Relaxed crystal structures

Cs2Cd3GeAs4 (C222), relaxed in r2SCAN+rVV10:
{"group": "C222", "cell": {"a": 6.221, "b": 14.923, "c": 6.181}, "sites": [["Cs", "4k", 0.25, 0.25, 0.2362], ["Cd", "2a", 0, 0, 0], ["Cd", "2b", 0, 0.5, 0], ["Cd", "2c", 0.5, 0, 0.5], ["Ge", "2d", 0, 0, 0.5], ["As", "8l", 0.2257, 0.106, 0.7245]]}

Cd3As2 (Pn-3m), relaxed in r2SCAN+rVV10:
{"group": "Pn-3m", "origin": 1, "cell": {"a": 6.345}, "sites": [["Cd", "6d", 0, 0.5, 0.5], ["As", "4b", 0.25, 0.25, 0.25]]}

Cd3As2 (I-42d), relaxed in r2SCAN+rVV10:
{"group": "I-42d", "cell": {"a": 6.39, "c": 12.509}, "sites": [["Cd", "4a", 0, 0, 0], ["Cd", "8c", 0, 0, 0.2535], ["As", "8d", 0.2484, 0.25, 0.125]]}

CdGeAs2 (I-42d), relaxed in PBEsol:
{"group": "I-42d", "cell": {"a": 5.945, "c": 11.303}, "sites": [["Cd", "4a", 0, 0, 0], ["Ge", "4b", 0, 0, 0.5], ["As", "8d", 0.2753, 0.25, 0.125]]}

CsCd4As3 (R-3m), relaxed in r2SCAN+rVV10:
{"group": "R-3m", "cell": {"a": 4.489, "c": 38.121}, "sites": [["Cs", "3a", 0, 0, 0], ["Cd", "6c", 0, 0, 0.4164], ["Cd", "6c", 0, 0, 0.1964], ["As", "3b", 0, 0, 0.5], ["As", "6c", 0, 0, 0.2659]]}

Cd3As2 (Cmcm), relaxed in r2SCAN+rVV10:
{"group": "Cmcm", "cell": {"a": 4.384, "b": 16.381, "c": 6.965}, "sites": [["Cd", "4c", 0, 0.0258, 0.25], ["Cd", "8f", 0, 0.3284, 0.5075], ["As", "4c", 0, 0.1906, 0.25], ["As", "4c", 0, 0.4423, 0.25]]}

CdAs (P21/c), relaxed in r2SCAN+rVV10:
{"group": "P2_1/c", "cell": {"a": 4.659, "b": 8.254, "c": 6.114, "beta": 122.16}, "sites": [["Cd", "4e", 0.254, 0.8644, 0.5742], ["As", "4e", 0.0856, 0.0974, 0.1745]]}

CdAs (P42/mnm), relaxed in r2SCAN:
{"group": "P4_2/mnm", "cell": {"a": 5.652, "c": 6.702}, "sites": [["Cd", "4d", 0, 0.5, 0.25], ["As", "4f", 0.1519, 0.1519, 0]]}

CdAs (P42/mnm), relaxed in r2SCAN+rVV10:
{"group": "P4_2/mnm", "cell": {"a": 5.629, "c": 6.648}, "sites": [["Cd", "4d", 0, 0.5, 0.25], ["As", "4f", 0.1522, 0.1522, 0]]}

CdAs (I4/mmm), relaxed in r2SCAN+rVV10:
{"group": "I4/mmm", "cell": {"a": 4.791, "c": 10.037}, "sites": [["Cd", "4d", 0, 0.5, 0.25], ["As", "4e", 0, 0, 0.1205]]}

Cs2GeAs2 (Ibam), relaxed in r2SCAN+rVV10:
{"group": "Ibam", "cell": {"a": 7.557, "b": 14.519, "c": 6.598}, "sites": [["Cs", "8j", 0.1651, 0.3544, 0], ["Ge", "4a", 0, 0, 0.25], ["As", "8j", 0.1613, 0.094, 0]]}

Cd3As2 (P42/nmc), relaxed in r2SCAN+rVV10:
{"group": "P4_2/nmc", "origin": 1, "cell": {"a": 4.518, "c": 12.443}, "sites": [["Cd", "2a", 0, 0, 0], ["Cd", "4c", 0, 0, 0.2735], ["As", "4d", 0, 0.5, 0.1194]]}
